Relaxed surfaces of WO3 (Pmn21)

Miller indices refer to the conventional cell with roughly a = 12.8 Å, b = 3.9 Å, c = 7.4 Å. A slab's termination, or an adsorbate's site, needn't be the most stable one. Unless it was free, the lattice is the bulk crystal's, which may come from another functional.

A (010) slab with H2O added as an adsorbate (H2O37W12), relaxed in r2SCAN with the first 21 atoms held:
51
Lattice="7.3023 0 0 0 12.6758 0 0 0 22.6838" pbc="T T F"
O 3.699 12.671 5.947
O 1.787 3.172 5.96
O 5.453 9.413 5.957
W 3.73 0.006 7.629
W 1.747 3.108 7.64
W 5.454 9.432 7.639
O 2.332 1.352 7.926
O 4.957 1.425 7.937
O 7.21 2.755 7.945
O 6.056 7.617 7.944
O 4.979 11.276 7.927
O 3.638 3.627 8.006
O 1.247 5.018 7.953
O 3.605 9.039 7.98
O 0.038 9.907 7.964
O 2.362 11.285 7.965
O 5.981 4.992 8.129
O 1.324 7.705 8.128
W 5.401 3.231 8.446
W 1.82 9.574 8.443
W 0.065 6.346 8.475
O 3.68 -0.001 10.016
O 1.745 3.219 9.993
O 5.48 9.346 10.007
O 5.42 3.18 10.164
O 0.051 6.326 10.194
O 1.822 9.607 10.162
W 1.757 3.112 11.708
W 5.465 9.407 11.724
W 3.757 12.663 11.74
O 2.336 1.377 12.009
O 5.008 11.291 11.975
O 4.955 1.366 12.08
O 0.002 2.735 12.17
O 3.571 3.61 12.204
O 1.329 4.931 12.248
O 1.345 7.744 12.25
O 6.025 7.711 12.216
O 3.699 9.103 12.216
O 7.253 9.965 12.206
O 2.394 11.378 12.176
O 6.001 4.997 12.292
W 5.401 3.241 12.503
W 1.791 9.601 12.524
W 0.113 6.335 12.571
O 3.795 0.054 14.084
O 5.384 3.052 14.189
O 1.813 9.659 14.213
O 0.088 6.358 14.255
H 4.102 0.878 14.484
H 3.021 12.42 14.568

A (010) slab with NH3 added as an adsorbate (H3NO36W12), relaxed in r2SCAN with the first 21 atoms held:
52
Lattice="7.3023 0 0 0 12.6758 0 0 0 22.6838" pbc="T T F"
O 3.699 12.671 5.947
O 1.787 3.172 5.96
O 5.453 9.413 5.957
W 3.73 0.006 7.629
W 1.747 3.108 7.64
W 5.454 9.432 7.639
O 2.332 1.352 7.926
O 4.957 1.425 7.937
O 7.21 2.755 7.945
O 6.056 7.617 7.944
O 4.979 11.276 7.927
O 3.638 3.627 8.006
O 1.247 5.018 7.953
O 3.605 9.039 7.98
O 0.038 9.907 7.964
O 2.362 11.285 7.965
O 5.981 4.992 8.129
O 1.324 7.705 8.128
W 5.401 3.231 8.446
W 1.82 9.574 8.443
W 0.065 6.346 8.475
O 3.703 0.01 10.029
O 1.755 3.222 9.994
O 5.473 9.374 10.009
O 5.417 3.177 10.164
O 0.053 6.329 10.194
O 1.815 9.595 10.161
W 1.762 3.123 11.709
W 5.456 9.411 11.726
W 3.761 12.672 11.764
O 2.338 1.386 12.026
O 5 11.295 12.042
O 4.962 1.378 12.101
O 2.369 11.371 12.112
O 0.008 2.744 12.165
O 3.575 3.619 12.213
O 1.335 4.94 12.25
O 6.016 7.717 12.206
O 1.337 7.752 12.247
O 3.69 9.102 12.207
O 7.24 9.972 12.216
O 6.005 5.009 12.266
W 5.405 3.254 12.503
W 1.782 9.617 12.508
W 0.113 6.341 12.562
N 3.656 0.024 14.131
O 5.418 3.099 14.19
O 0.076 6.364 14.248
O 1.834 9.693 14.199
H 2.776 0.443 14.413
H 4.404 0.578 14.538
H 3.682 11.771 14.539
